Relaxed structures: Pm-3m TiRe(100) on I41/amd Mo2N(001)

2 cells of TiRe(100) on 1 of Mo2N(001), with [01-1] along [100]; the film is strained by −2.8% and −2.8% in the plane and +3.1% along its normal. The learned potential PET-MAD placed the film on the substrate, for up to three pairs of terminations. DFT then relaxed up to 6 Å on each side of the interface, with the rest of the substrate held and the rest of the film rigid, and the same atoms of each slab alone.

The interface (12 Mo, 6 N, 8 Re and 8 Ti atoms), relaxed in r2SCAN+rVV10:
34
Lattice="4.2552 0 0 0 4.2552 0 0 0 38.4" pbc="T T F"
N 4.229 2.052 7.681
Mo 2.103 2.256 7.976
Mo 4.241 4.224 8.024
Mo 2.104 0.007 9.733
Mo 4.226 2.08 9.851
N 2.089 2.107 9.973
Mo 4.221 0.022 11.778
N 2.077 0.001 11.859
Mo 2.145 2.131 12.043
Mo 0.002 2.124 13.843
N 0.004 4.243 13.829
Mo 2.13 0 13.956
Mo 2.132 2.135 15.663
Mo 0.007 0.063 15.905
N 0.004 2.188 15.957
N 2.129 2.187 17.739
Mo 2.126 0.06 18.017
Mo 0.002 2.202 18.076
Re 0.001 0.067 19.64
Re 2.129 2.191 19.784
Ti 2.129 0.066 21.37
Ti 0.001 2.194 21.377
Re 0.001 0.068 22.906
Re 2.129 2.196 22.922
Ti 2.129 0.069 24.525
Ti 0.001 2.197 24.526
Re 0.001 0.07 26.115
Re 2.128 2.198 26.115
Ti 2.128 0.073 27.696
Ti 0.001 2.2 27.696
Re 4.255 0.07 29.335
Re 2.127 2.198 29.335
Ti 2.129 0.072 30.788
Ti 0.001 2.2 30.788

The strained slab of Pm-3m TiRe(100) alone (8 Re and 8 Ti atoms), relaxed in r2SCAN+rVV10:
16
Lattice="4.2552 0 0 0 4.2552 0 0 0 25.6" pbc="T T F"
Re 0.341 0.149 7.325
Re 1.785 2.279 7.324
Ti 2.185 0.15 8.925
Ti 4.197 2.278 8.925
Re 0.025 0.149 10.464
Re 2.102 2.277 10.465
Ti 2.135 0.149 12.059
Ti 4.247 2.277 12.059
Re 0 0.149 13.638
Re 2.127 2.277 13.638
Ti 2.127 0.151 15.219
Ti 4.255 2.279 15.219
Re 4.253 0.149 16.858
Re 2.126 2.276 16.858
Ti 2.128 0.151 18.311
Ti 0 2.278 18.311

The interface (12 Mo, 6 N, 8 Re and 8 Ti atoms), relaxed in r2SCAN+rVV10:
34
Lattice="4.2552 0 0 0 4.2552 0 0 0 36" pbc="T T F"
N 4.229 2.052 6.534
Mo 2.103 2.256 6.829
Mo 4.241 4.224 6.877
Mo 2.104 0.007 8.586
Mo 4.226 2.08 8.704
N 2.089 2.107 8.826
Mo 4.221 0.022 10.631
N 2.077 0.001 10.712
Mo 2.145 2.131 10.896
Mo 0.009 2.127 12.554
N 0.015 4.254 12.732
Mo 2.148 4.252 12.794
N 0.006 2.126 14.624
Mo 2.133 2.128 14.552
Mo 0.038 4.254 14.873
N 2.171 2.128 16.575
Mo 0.045 2.127 16.727
Mo 2.171 4.254 16.686
Ti 0.047 4.255 18.529
Ti 2.175 2.127 18.629
Re 0.049 2.127 20.1
Re 2.178 4.255 20.088
Ti 2.179 2.127 21.704
Ti 0.052 4.254 21.695
Re 0.053 2.126 23.302
Re 2.18 4.254 23.305
Ti 2.181 2.126 24.88
Ti 0.054 4.254 24.88
Re 0.053 2.126 26.48
Re 2.181 4.254 26.48
Ti 0.056 0.001 28.054
Ti 2.184 2.128 28.054
Re 2.187 0.003 29.547
Re 0.059 2.131 29.547

The strained slab of Pm-3m TiRe(100) alone (8 Re and 8 Ti atoms), relaxed in r2SCAN+rVV10:
16
Lattice="4.2552 0 0 0 4.2552 0 0 0 24" pbc="T T F"
Ti 2.213 2.124 6.544
Ti 0.086 4.251 6.544
Re 0.084 2.122 7.974
Re 2.211 4.25 7.974
Ti 2.211 2.122 9.623
Ti 0.083 4.25 9.623
Re 0.083 2.122 11.222
Re 2.211 4.249 11.222
Ti 2.211 2.122 12.796
Ti 0.084 4.249 12.796
Re 0.083 2.121 14.396
Re 2.211 4.249 14.396
Ti 2.214 2.124 15.97
Ti 0.086 4.251 15.97
Re 0.089 2.126 17.462
Re 2.217 4.253 17.462
